Relaxed point defects in SeMg2S (P4/mmm)

Each is one defect in a periodic cell, named by the atoms that it adds and removes. Nearby atoms may have rearranged, and its site needn't be the most stable one. Unless it was free, the lattice is the bulk crystal's, which may come from another functional.

Mg in place of one S atom (Mg49S23Se24, charge +3, atomic moments summing to 0.3 μB), loosely relaxed in r2SCAN:
96
Lattice="7.5641 7.5641 0 -7.5641 7.5641 0 0 0 16.0135" pbc="T T T"
Se -3.787 7.564 0.038
Se 0.024 7.564 0.047
Se -3.748 3.764 0.075
Se 0.015 3.759 0.054
Se 3.837 7.564 0.052
Se -3.748 11.364 0.075
Se 0.015 11.369 0.054
Mg -7.358 7.564 2.203
Mg -3.792 3.813 2.775
Mg 0.044 3.811 2.801
Se -5.693 5.713 2.814
Se -1.877 5.655 2.806
Se 1.937 5.672 2.817
Mg -3.744 7.564 2.8
Mg 0.018 7.564 2.794
Mg 3.751 7.564 2.754
Se -5.693 9.415 2.815
Se -1.877 9.473 2.806
Se 1.937 9.456 2.817
Mg -3.792 11.315 2.775
Mg 0.045 11.317 2.801
Se -1.772 1.821 2.928
Se -1.772 13.307 2.928
Mg 6.353 7.564 4.67
S 3.67 3.696 5.442
S 3.67 11.432 5.442
S -0.008 3.772 5.463
Mg -5.612 5.619 5.481
Mg 1.824 5.64 5.484
Mg -1.893 5.781 5.475
S -3.846 7.564 5.451
S 0.038 7.564 5.454
S 4 7.564 5.464
Mg -1.893 9.347 5.475
Mg -5.612 9.509 5.481
Mg 1.824 9.488 5.484
S -0.008 11.357 5.463
Mg -2.085 2.428 5.64
Mg -2.085 12.7 5.64
S 1.823 1.837 7.979
S -1.847 1.878 8.002
S -1.908 5.667 7.997
S 1.924 5.676 7.995
Mg -3.779 7.564 8.041
Mg 0.006 7.564 8.044
Mg 3.803 7.564 8.045
S -1.908 9.461 7.997
S 1.924 9.452 7.995
S -1.847 13.25 8.002
S 1.823 13.291 7.979
Mg 3.715 3.719 8.067
Mg 0.016 3.817 8.055
Mg 0.016 11.311 8.055
Mg 3.715 11.409 8.067
Mg 7.55 7.564 8.185
Mg -1.905 1.923 10.564
S -3.785 3.793 10.565
S 0.009 3.79 10.582
Mg -5.669 5.672 10.566
Mg -1.881 5.687 10.57
Mg 1.893 5.684 10.571
S -3.786 7.564 10.581
S 0.007 7.564 10.582
S 3.79 7.564 10.58
S 7.556 7.564 10.625
Mg -1.881 9.441 10.57
Mg 1.893 9.443 10.571
Mg -5.669 9.456 10.566
S -3.785 11.335 10.565
S 0.009 11.338 10.582
Mg -1.905 13.205 10.564
Mg -7.554 7.564 13.115
Se -1.893 1.909 13.224
Mg -3.774 3.785 13.172
Mg 0.015 3.795 13.193
Se -5.652 5.658 13.243
Mg -3.766 7.564 13.199
Mg 0.008 7.564 13.208
Mg 3.793 7.564 13.182
Se -5.652 9.47 13.243
Mg -3.774 11.343 13.172
Mg 0.015 11.333 13.193
Se -1.893 13.219 13.224
Se -1.882 5.67 13.276
Se 1.908 5.676 13.279
Se -1.882 9.458 13.276
Se 1.908 9.452 13.279
Se -7.559 7.564 15.799
Mg -1.887 1.912 15.878
Mg -5.62 5.635 15.926
Mg -5.62 9.493 15.926
Mg -1.887 13.216 15.878
Mg -1.869 5.683 16.009
Mg 1.904 5.677 16.005
Mg -1.869 9.445 16.009
Mg 1.904 9.45 16.005

Mg in place of one S atom (Mg49S23Se24, charge +1, atomic moments summing to 0.3 μB), loosely relaxed in r2SCAN:
96
Lattice="7.5641 7.5641 0 -7.5641 7.5641 0 0 0 16.0135" pbc="T T T"
Se -3.728 3.746 0.018
Se 0.018 3.763 0.03
Mg -1.864 5.676 0
Mg 1.908 5.675 0.017
Se -3.768 7.564 0.008
Se 0.023 7.564 0.023
Mg -1.863 9.452 0
Mg 1.908 9.452 0.017
Se -3.727 11.382 0.018
Se 0.018 11.365 0.031
Se 3.828 7.564 0.056
Mg -7.266 7.564 2.273
Se -5.587 5.631 2.71
Se -5.588 9.497 2.71
Mg -3.722 3.75 2.775
Mg 0.045 3.777 2.836
Se -1.855 5.655 2.775
Se 1.928 5.673 2.79
Mg -3.732 7.564 2.812
Mg 0.03 7.564 2.807
Se -1.855 9.473 2.775
Se 1.928 9.455 2.789
Mg -3.722 11.378 2.775
Mg 0.045 11.351 2.836
Se -1.769 1.799 2.918
Mg 3.799 7.564 2.863
Se -1.769 13.328 2.918
Mg 7.086 7.564 4.846
S 3.703 3.72 5.444
Mg -5.62 5.687 5.439
S -3.77 7.564 5.436
Mg -5.62 9.441 5.439
S 3.703 11.409 5.444
S -0.032 3.75 5.464
Mg -1.886 5.713 5.471
Mg 1.833 5.695 5.49
S -0.016 7.564 5.454
S 3.716 7.564 5.482
Mg -1.886 9.415 5.471
Mg 1.833 9.433 5.49
S -0.032 11.378 5.464
Mg -2.137 2.163 5.618
Mg -2.137 12.965 5.618
S 1.838 1.863 7.982
Mg -0.024 3.785 8.037
S -1.921 5.677 8.01
S 1.862 5.656 8.022
Mg -3.809 7.564 8.023
Mg -0.023 7.564 8.039
Mg 3.736 7.564 8.04
Mg 7.473 7.564 7.973
S -1.921 9.451 8.009
S 1.862 9.472 8.022
Mg -0.024 11.343 8.037
S 1.838 13.265 7.982
Mg 3.719 3.74 8.058
S 5.612 5.648 8.06
S 5.612 9.481 8.06
Mg 3.719 11.388 8.058
Mg 1.871 1.882 10.54
S 7.539 7.564 10.549
Mg 1.871 13.246 10.54
S -0.01 3.784 10.592
S 3.747 3.766 10.592
Mg -1.905 5.673 10.562
Mg 1.867 5.681 10.571
Mg 5.636 5.65 10.569
S -3.794 7.564 10.584
S -0.023 7.564 10.596
S 3.758 7.564 10.598
Mg 1.867 9.447 10.571
Mg -1.905 9.455 10.562
Mg 5.636 9.478 10.569
S -0.01 11.343 10.593
S 3.747 11.362 10.592
Mg -7.558 7.564 13.085
Se 1.902 1.901 13.239
Mg -3.777 3.779 13.185
Mg 0 3.784 13.204
Se -5.662 5.662 13.239
Se 5.67 5.672 13.232
Mg -3.776 7.564 13.196
Mg 0.001 7.564 13.209
Mg 3.776 7.564 13.212
Se 5.67 9.456 13.233
Mg -3.777 11.349 13.185
Mg 0 11.344 13.204
Se -1.889 5.671 13.267
Se 1.893 5.671 13.279
Se -1.889 9.457 13.267
Se 1.893 9.456 13.279
Se -7.534 7.564 15.836
Mg -5.6 5.621 15.947
Mg -5.6 9.507 15.947
Mg -1.869 1.887 15.956
Mg -1.869 13.241 15.956

Mg in place of one S atom (Mg49S23Se24, charge -1, atomic moments summing to 0.3 μB), relaxed in r2SCAN:
96
Lattice="7.5641 7.5641 0 -7.5641 7.5641 0 0 0 16.0135" pbc="T T T"
Mg -1.884 5.669 0.009
Mg 1.874 5.668 0.004
Mg -1.884 9.46 0.009
Mg 1.874 9.46 0.004
Mg 7.511 7.565 2.404
Mg 3.764 3.772 2.747
Se 5.61 5.646 2.693
Se -5.648 5.666 2.721
Se -1.879 5.665 2.745
Se 1.863 5.664 2.741
Se -5.648 9.463 2.72
Se -1.879 9.463 2.745
Se 1.863 9.465 2.741
Se 5.61 9.483 2.692
Mg 3.764 11.357 2.747
Mg -3.773 7.564 2.838
Mg -0.007 7.564 2.813
Mg 3.753 7.564 2.826
Mg -0.007 3.733 2.86
Mg -0.007 11.396 2.86
Mg -7.533 7.562 5.146
S 0.004 3.705 5.448
S -3.776 3.779 5.434
S 0.006 7.564 5.444
S 3.522 7.565 5.446
S -3.776 11.349 5.434
S 0.004 11.424 5.448
Mg -1.791 5.626 5.477
Mg 1.804 5.629 5.472
Mg -5.387 5.773 5.535
Mg 5.42 5.786 5.503
S -3.5 7.564 5.457
Mg 5.422 9.342 5.502
Mg -5.388 9.355 5.534
Mg -1.791 9.503 5.477
Mg 1.804 9.5 5.472
Mg 0.001 3.741 8.009
Mg -3.769 3.777 8.041
S -1.863 5.665 8.039
S 1.876 5.66 8.035
Mg -7.534 7.565 7.978
Mg -3.735 7.563 8.04
Mg 0.009 7.566 8.023
Mg 3.752 7.563 8.031
S -1.866 9.464 8.039
S 1.88 9.468 8.035
Mg -3.77 11.353 8.041
Mg 0.001 11.384 8.009
S -5.603 5.64 8.075
S 5.626 5.65 8.059
S -5.601 9.488 8.075
S 5.623 9.477 8.059
S -3.775 3.778 10.617
S 0.008 3.776 10.595
Mg -5.643 5.671 10.572
Mg -1.871 5.666 10.566
Mg 1.884 5.667 10.563
Mg 5.656 5.672 10.56
S -7.562 7.562 10.555
S -3.746 7.566 10.606
S 0.004 7.563 10.598
S 3.76 7.566 10.599
Mg -5.646 9.458 10.571
Mg -1.869 9.463 10.566
Mg 1.882 9.461 10.563
Mg 5.659 9.456 10.56
S -3.775 11.347 10.617
S 0.007 11.356 10.595
Mg 0 0 13.106
Mg -3.782 3.784 13.191
Mg 0.001 3.773 13.207
Mg 3.782 3.781 13.191
Se -5.674 5.684 13.247
Se 5.673 5.683 13.243
Mg -3.768 7.564 13.213
Mg 0.001 7.564 13.205
Mg 3.768 7.564 13.204
Se -5.673 9.444 13.247
Se 5.672 9.446 13.243
Mg 0.001 11.354 13.207
Se -1.881 5.673 13.26
Se 1.882 5.672 13.256
Se -1.882 9.455 13.26
Se 1.883 9.456 13.256
Se 3.771 3.777 15.938
Se 7.559 7.564 15.869
Se 3.771 11.351 15.938
Se -0.006 3.768 15.994
Mg -5.655 5.665 16.009
Mg 5.636 5.656 15.989
Se -3.773 7.564 15.997
Se -0.005 7.564 15.999
Se 3.761 7.564 15.985
Mg -5.655 9.463 16.008
Mg 5.636 9.472 15.989
Se -0.006 11.36 15.994

Mg in place of one Se atom (Mg49S24Se23, charge +2), relaxed in r2SCAN:
96
Lattice="7.5641 7.5641 0 -7.5641 7.5641 0 0 0 16.0135" pbc="T T T"
Se -0.028 3.748 0.006
Mg -1.908 5.707 -0.001
Mg 1.873 5.66 0.009
Mg -5.801 5.811 0.015
Se 4.027 7.563 0.026
Mg -5.804 9.314 0.014
Mg -1.908 9.419 -0.001
Mg 1.872 9.467 0.009
Se -0.029 11.38 0.006
Mg -2.138 2.303 0.216
Mg -2.141 12.821 0.219
Se 1.85 1.856 2.735
Se -1.894 5.668 2.739
Se 1.914 5.677 2.731
Se -1.895 9.459 2.739
Se 1.914 9.45 2.731
Se 1.851 13.271 2.735
Se -1.878 1.894 2.774
Mg 0.018 3.804 2.848
Mg -3.775 7.563 2.827
Mg 0.001 7.563 2.832
Mg 0.018 11.323 2.848
Se -1.879 13.233 2.775
Mg -3.82 3.825 2.867
Mg 3.791 7.563 2.873
Mg 7.557 7.563 2.942
Mg -3.821 11.301 2.868
S -3.783 3.789 5.419
S 0.013 3.789 5.428
S -3.777 7.563 5.424
S 0.011 7.563 5.426
S 3.789 7.564 5.436
S 7.55 7.563 5.437
S -3.783 11.338 5.419
S 0.013 11.337 5.428
Mg -1.904 1.921 5.484
Mg -5.661 5.669 5.463
Mg -1.88 5.682 5.467
Mg 1.894 5.679 5.474
Mg -1.879 9.445 5.467
Mg 1.894 9.448 5.474
Mg -5.662 9.458 5.463
Mg -1.904 13.205 5.484
Mg -7.552 7.563 7.917
S -1.89 1.909 7.992
Mg -3.767 3.781 7.997
Mg 0.019 3.791 8.005
S -5.645 5.657 7.992
S -1.874 5.671 8.013
S 1.909 5.674 8.02
Mg -3.757 7.563 7.999
Mg 0.014 7.563 8.01
Mg 3.797 7.563 8.007
S -5.645 9.47 7.992
S -1.874 9.455 8.013
S 1.909 9.453 8.021
Mg -3.767 11.346 7.997
Mg 0.019 11.336 8.005
S -1.89 13.218 7.992
S 7.554 7.563 10.387
Mg -1.884 1.905 10.507
Mg -5.615 5.631 10.505
Mg -1.865 5.681 10.55
Mg -1.865 9.446 10.55
Mg -5.614 9.496 10.505
Mg -1.884 13.221 10.507
S -3.744 3.758 10.611
S 0.017 3.765 10.597
Mg 1.905 5.679 10.554
S -3.776 7.563 10.581
S 0.026 7.563 10.6
S 3.829 7.563 10.596
Mg 1.905 9.448 10.554
S -3.744 11.369 10.611
S 0.018 11.362 10.597
Mg -7.375 7.564 12.703
Mg -3.767 3.793 13.19
Mg 0.036 3.79 13.191
Se -5.669 5.695 13.246
Mg -3.744 7.563 13.191
Mg 0.022 7.563 13.192
Mg 3.801 7.563 13.162
Se -5.669 9.432 13.246
Mg -3.767 11.334 13.19
Mg 0.036 11.337 13.191
Se -1.87 5.657 13.266
Se 1.937 5.673 13.286
Se -1.869 9.47 13.266
Se 1.937 9.454 13.287
Se -1.779 1.81 13.373
Se -1.779 13.317 13.372
Mg 6.738 7.56 15.307
Se 3.605 3.646 15.986
Se -3.814 7.563 16.004
Se 0.041 7.564 16.008
Se 3.606 11.479 15.987

Mg in place of one Se atom (Mg49S24Se23, charge +4), relaxed in r2SCAN:
96
Lattice="7.5641 7.5641 0 -7.5641 7.5641 0 0 0 16.0135" pbc="T T T"
Mg -1.903 9.432 0.014
Se -0.068 11.609 0.032
Se 3.7 3.734 0.098
Se 3.714 11.361 0.052
Mg 6.14 7.258 1.265
Se -1.733 1.738 2.647
Se -1.888 5.632 2.704
Se 1.911 5.69 2.705
Se -5.761 5.766 2.657
Se -5.635 9.471 2.697
Se -1.856 9.457 2.72
Se 1.945 9.477 2.672
Mg -3.812 3.837 2.825
Mg 0.047 3.809 2.834
Mg -3.729 7.566 2.833
Mg 0.007 7.563 2.832
Mg -3.765 11.337 2.87
Mg 0.017 11.33 2.879
Mg 3.687 7.559 3.039
Se -1.883 13.209 2.965
Mg -7.248 7.684 3.42
S -3.744 3.769 5.355
S 0.014 3.753 5.391
S -3.793 7.558 5.399
S 0.017 7.56 5.395
S 0.053 11.349 5.423
S -3.759 11.357 5.416
Mg -1.883 1.909 5.544
Mg -5.608 5.626 5.524
Mg -1.865 5.686 5.46
Mg 1.88 5.674 5.476
S 3.792 7.603 5.481
Mg -1.861 9.441 5.464
Mg -5.577 9.533 5.534
Mg 1.886 9.461 5.482
Mg -1.873 13.234 5.569
S 0.001 0.007 5.669
S -1.893 1.932 8.015
Mg -3.763 3.789 8.005
Mg 0.019 3.803 7.999
S -5.621 5.652 8.007
S -1.874 5.675 7.988
S 1.895 5.676 7.986
Mg -3.744 7.563 8.002
Mg 0.011 7.565 7.998
Mg 3.767 7.584 8.018
S -1.871 9.446 7.986
S -5.633 9.476 8.008
S 1.905 9.462 7.992
Mg -3.771 11.338 7.992
Mg 0.034 11.321 7.994
S -1.891 13.215 8
Mg -7.505 7.585 8.076
Mg -1.903 13.187 10.419
Mg -1.896 1.942 10.488
Mg -5.629 5.658 10.511
Mg -1.869 5.689 10.529
Mg 1.884 5.684 10.513
S -7.538 7.573 10.495
S 3.775 7.579 10.544
Mg -1.867 9.436 10.521
Mg -5.642 9.468 10.505
Mg 1.894 9.454 10.511
S -3.786 11.325 10.55
S -3.773 3.797 10.595
S 0.026 3.797 10.579
S -3.765 7.568 10.597
S 0.014 7.568 10.606
S 0.036 11.325 10.552
Mg -7.533 7.575 12.87
Mg 3.79 7.577 13.03
Mg -3.843 11.276 13.022
Se -1.84 13.262 12.995
Mg -3.792 3.819 13.101
Mg 0.03 3.818 13.118
Mg 0.045 11.321 13.071
Se -1.836 1.865 13.189
Mg -3.746 7.568 13.155
Mg 0.008 7.566 13.172
Se -5.719 5.722 13.297
Se -1.886 5.662 13.303
Se 1.947 5.671 13.304
Se -5.717 9.407 13.305
Se -1.887 9.499 13.311
Se 1.932 9.464 13.323
Mg -2.168 12.803 15.35
Mg -2.047 2.207 15.706
Mg -5.542 5.613 15.943
Se 4.155 7.489 15.881
Se -0.002 3.673 16.012
Mg 1.831 5.627 16.006
Mg -1.881 5.705 16.005
Se -3.861 7.568 16.012
Se 0.051 7.589 16.005
Mg -5.574 9.528 15.962
Mg 1.77 9.567 15.993

Mg in place of one Se atom (Mg49S24Se23, charge -2), relaxed in r2SCAN:
96
Lattice="7.5641 7.5641 0 -7.5641 7.5641 0 0 0 16.0135" pbc="T T T"
Mg -1.808 1.889 0.045
Mg -1.773 5.596 0.008
Mg -5.618 5.677 0.031
Mg 1.948 5.667 0.034
Mg -1.834 9.454 0.01
Mg 1.94 9.454 0.012
Mg -1.776 13.308 0.004
Mg 1.239 1.897 2.279
Mg -4.091 7.746 2.648
Mg 3.478 3.608 2.663
Se -1.945 9.456 2.731
Se -1.838 1.894 2.807
Se -1.95 5.748 2.765
Se 1.975 5.836 2.78
Mg -0.04 7.588 2.799
Mg 3.834 7.637 2.833
Se 1.834 9.458 2.768
Mg -0.04 11.325 2.798
Mg 3.836 11.279 2.832
Se 1.977 13.078 2.776
Se -1.949 13.169 2.764
Mg -0.011 14.829 3.147
Mg -0.013 4.089 3.152
Mg 1.652 1.895 5.156
S 3.72 3.776 5.408
S -3.846 7.574 5.405
S -0.035 7.583 5.45
Mg -1.97 9.455 5.426
S -0.033 11.327 5.449
Mg 5.578 5.61 5.479
Mg -1.991 5.736 5.48
Mg 1.896 5.693 5.484
S 3.759 7.587 5.484
Mg 1.849 9.453 5.465
Mg 5.646 9.46 5.507
S 3.756 11.327 5.485
Mg 1.895 13.226 5.481
S -0.126 3.9 5.628
S 7.438 7.45 5.626
S 1.85 1.891 7.968
Mg 3.726 3.743 7.966
S 5.609 5.624 8.04
S -1.955 5.721 8.041
S 1.879 5.692 8.034
Mg -3.84 7.595 7.965
Mg -0.025 7.565 8
Mg 3.763 7.567 8.029
S -1.914 9.452 7.994
S 1.86 9.455 8.02
Mg -0.033 11.344 7.998
Mg 3.77 11.342 8.029
S 1.879 13.213 8.033
Mg -0.023 3.795 8.079
Mg 7.545 7.546 8.078
S 5.64 9.453 8.058
Mg -1.89 5.679 10.546
Mg -5.663 9.453 10.487
Mg -1.889 9.452 10.532
Mg -1.893 13.226 10.544
S 0.012 3.774 10.586
Mg 1.896 5.678 10.56
S -7.553 7.568 10.584
S -3.787 7.567 10.556
S 0.004 7.57 10.567
S 3.782 7.565 10.588
Mg 1.891 9.453 10.551
Mg 5.67 9.453 10.578
S -3.79 11.336 10.556
S 0.004 11.335 10.566
S 3.782 11.34 10.588
Mg 1.898 13.226 10.558
Mg -3.727 7.529 13.148
Se -1.86 1.89 13.244
Mg -3.75 3.776 13.217
Mg 0.046 3.766 13.24
Se -1.834 5.646 13.196
Se -5.643 5.659 13.229
Se 1.919 5.683 13.233
Mg -7.521 7.574 13.237
Mg 0.027 7.562 13.198
Mg 3.816 7.566 13.217
Se -5.612 9.453 13.167
Se -1.854 9.453 13.219
Se 1.916 9.453 13.232
Mg 0.028 11.345 13.197
Mg -3.728 11.379 13.15
Se -1.837 13.258 13.191
Mg -5.291 9.448 15.783
Se -3.622 7.445 15.856
Se -3.625 11.459 15.858
Se 0.111 3.742 16.006
Se -3.728 3.756 15.98
Se -7.46 7.594 15.985
Se 0.056 7.561 15.976
Se 3.835 7.589 15.981
Se 0.056 11.344 15.975

Mg in place of one Se atom (Mg49S24Se23, charge +3, atomic moments summing to 0.3 μB), relaxed in r2SCAN:
96
Lattice="7.5641 7.5641 0 -7.5641 7.5641 0 0 0 16.0135" pbc="T T T"
Mg 1.872 1.874 0.012
Mg 1.844 5.64 0.009
Se 4.06 7.563 0.046
Mg 1.843 9.487 0.009
Mg 1.872 13.253 0.012
Mg -2.114 2.29 0.345
Mg -2.115 12.836 0.347
Se 1.834 1.846 2.708
Se -1.9 5.662 2.721
Se 1.919 5.674 2.717
Se -1.9 9.465 2.721
Se 1.919 9.453 2.717
Se 1.834 13.28 2.708
Se -1.869 1.881 2.835
Mg -3.774 7.563 2.836
Mg -0.002 7.563 2.836
Se -1.869 13.246 2.836
Mg -3.828 3.832 2.897
Mg 0.019 3.812 2.876
Mg 3.784 7.563 2.918
Mg -3.828 11.295 2.898
Mg 0.019 11.315 2.876
Mg 7.559 7.563 3.054
S -3.786 3.795 5.42
S 0.017 3.793 5.432
S -3.779 7.563 5.414
S 0.009 7.563 5.416
S 3.783 7.563 5.447
S -3.786 11.332 5.421
S 0.017 11.334 5.432
Mg -1.907 1.932 5.518
Mg -5.652 5.662 5.476
Mg -1.877 5.686 5.471
Mg 1.889 5.68 5.483
S -7.562 7.563 5.476
Mg -1.877 9.441 5.471
Mg 1.889 9.447 5.483
Mg -5.652 9.465 5.476
Mg -1.907 13.195 5.518
Mg -7.535 7.563 7.922
S -1.893 1.916 7.997
Mg -3.767 3.784 8
Mg 0.021 3.797 8.006
S -5.637 5.652 7.993
S -1.875 5.674 8.014
S 1.905 5.672 8.02
Mg -3.753 7.563 7.998
Mg 0.013 7.563 8.009
Mg 3.786 7.563 8.001
S -5.637 9.475 7.993
S -1.875 9.452 8.014
S 1.905 9.454 8.02
Mg -3.767 11.343 8
Mg 0.021 11.329 8.007
S -1.893 13.211 7.998
S 0 -0.001 10.357
Mg -1.88 1.901 10.488
Mg -5.601 5.616 10.49
Mg -1.862 5.683 10.546
Mg 1.898 5.676 10.545
Mg -1.862 9.443 10.546
Mg -5.601 9.511 10.49
Mg 1.898 9.45 10.545
Mg -1.88 13.225 10.488
S -3.742 3.759 10.618
S 0.024 3.764 10.598
S -3.783 7.563 10.589
S 0.023 7.563 10.605
S 3.817 7.563 10.571
S -3.742 11.368 10.618
S 0.024 11.362 10.598
Mg -7.307 7.564 12.633
Mg 3.759 7.563 13.082
Mg -3.769 3.795 13.178
Mg 0.038 3.8 13.172
Mg -3.735 7.563 13.177
Mg 0.017 7.563 13.184
Mg -3.768 11.332 13.178
Mg 0.038 11.326 13.172
Se -1.782 1.814 13.305
Se -5.676 5.697 13.278
Se -1.871 5.654 13.279
Se 1.936 5.672 13.299
Se -5.675 9.429 13.278
Se -1.871 9.472 13.279
Se 1.936 9.455 13.3
Se -1.782 13.312 13.303
Mg 6.411 7.562 15.005
Se -0.029 3.701 16.011
Se 3.652 3.692 15.971
Mg -1.907 5.71 16.008
Se -3.861 7.563 16.001
Se 0.038 7.563 16.008
Mg -1.907 9.416 16.008
Se -0.029 11.426 16.011
Se 3.652 11.434 15.971

Mg in place of one Se atom (Mg49S24Se23, charge +1, atomic moments summing to 0.3 μB), relaxed in r2SCAN:
96
Lattice="7.5641 7.5641 0 -7.5641 7.5641 0 0 0 16.0135" pbc="T T T"
Se -0.034 3.712 0.011
Mg 1.846 5.673 0.014
Se -0.015 7.563 0.002
Se 3.806 7.564 0.032
Mg 1.846 9.453 0.014
Se -0.034 11.414 0.011
Mg -2.149 2.168 0.244
Mg -2.15 12.958 0.248
Se 1.832 1.848 2.72
Se -1.91 5.667 2.749
Se -1.91 9.459 2.749
Se 1.832 13.278 2.721
Mg -0.005 3.784 2.836
Se 1.875 5.666 2.76
Se 5.628 5.653 2.831
Mg -3.796 7.563 2.815
Mg -0.019 7.563 2.826
Mg 7.49 7.562 2.828
Se 1.875 9.461 2.76
Se 5.629 9.473 2.829
Mg -0.005 11.342 2.836
Mg 3.718 3.734 2.855
Mg 3.746 7.563 2.854
Mg 3.718 11.393 2.854
S 0.001 3.784 5.436
S 3.76 3.762 5.432
Mg -5.683 5.684 5.449
S -3.785 7.563 5.426
S -0.005 7.563 5.435
S 3.766 7.563 5.448
S 7.546 7.563 5.417
Mg -5.683 9.443 5.449
S 0.001 11.342 5.437
S 3.76 11.364 5.432
Mg -1.891 5.675 5.462
Mg 1.882 5.676 5.475
Mg 5.649 5.651 5.497
Mg -1.891 9.451 5.462
Mg 1.882 9.45 5.475
Mg 5.65 9.476 5.496
Mg -7.549 7.563 7.927
S -1.883 1.896 8.003
Mg -3.764 3.776 7.997
Mg 0.018 3.785 8.005
S -5.648 5.664 7.992
S -1.874 5.67 8.007
S 1.905 5.675 8.021
Mg -3.756 7.563 7.993
Mg 0.012 7.563 8.009
Mg 3.794 7.563 8.016
S -5.648 9.463 7.992
S -1.874 9.457 8.007
S 1.906 9.452 8.022
Mg 0.018 11.341 8.006
Mg -3.764 11.35 7.997
S -1.883 13.231 8.003
S -7.554 7.563 10.431
Mg -1.864 1.885 10.539
Mg -5.596 5.621 10.501
Mg -1.856 5.675 10.546
Mg -5.595 9.506 10.501
Mg -1.856 9.452 10.546
Mg -1.863 13.242 10.54
S -3.72 3.74 10.585
S 0.024 3.767 10.585
Mg 1.913 5.677 10.559
S -3.752 7.563 10.564
S 0.03 7.563 10.586
S 3.829 7.564 10.603
Mg 1.913 9.449 10.559
S -3.72 11.387 10.585
S 0.025 11.36 10.585
Mg -7.277 7.564 12.789
Mg -3.716 3.748 13.189
Mg 0.042 3.774 13.198
Se -5.585 5.631 13.181
Mg -3.725 7.563 13.183
Mg 0.032 7.563 13.195
Mg 3.81 7.563 13.204
Se -5.585 9.497 13.18
Mg -3.715 11.38 13.189
Mg 0.043 11.353 13.198
Se -1.851 5.656 13.252
Se 1.928 5.673 13.269
Se -1.85 9.47 13.252
Se 1.928 9.454 13.269
Se -1.771 1.803 13.387
Se -1.771 13.324 13.387
Mg 6.947 7.56 15.373
Se 3.637 3.681 16.003
Mg -1.909 5.672 16.004
Mg -5.751 5.819 15.955
Se -3.775 7.563 15.99
Mg -5.752 9.307 15.953
Mg -1.908 9.455 16.004
Se 3.637 11.446 16.003
